Relaxed crystal structures

Hg3Zn4 (R-3m), relaxed in r2SCAN:
{"group": "R-3m", "cell": {"a": 5.132, "c": 18.556}, "sites": [["Zn", "9d", 0.5, 0, 0.5], ["Hg", "3a", 0, 0, 0], ["Zn", "3b", 0, 0, 0.5], ["Hg", "6c", 0, 0, 0.3055]]}

Pd3Tl2Te2 (R-3m), relaxed in r2SCAN:
{"group": "R-3m", "cell": {"a": 5.869, "c": 16.516}, "sites": [["Pd", "9d", 0.5, 0, 0.5], ["Tl", "3a", 0, 0, 0], ["Tl", "3b", 0, 0, 0.5], ["Te", "6c", 0, 0, 0.2883]]}

Pd3TlInSe2 (R-3m), relaxed in r2SCAN:
{"group": "R-3m", "cell": {"a": 5.851, "c": 14.537}, "sites": [["Pd", "9d", 0.5, 0, 0.5], ["In", "3a", 0, 0, 0], ["Tl", "3b", 0, 0, 0.5], ["Se", "6c", 0, 0, 0.2888]]}

Pd3HgTlSe2 (R-3m), relaxed in r2SCAN:
{"group": "R-3m", "cell": {"a": 5.856, "c": 14.593}, "sites": [["Pd", "9d", 0.5, 0, 0.5], ["Hg", "3a", 0, 0, 0], ["Tl", "3b", 0, 0, 0.5], ["Se", "6c", 0, 0, 0.287]]}
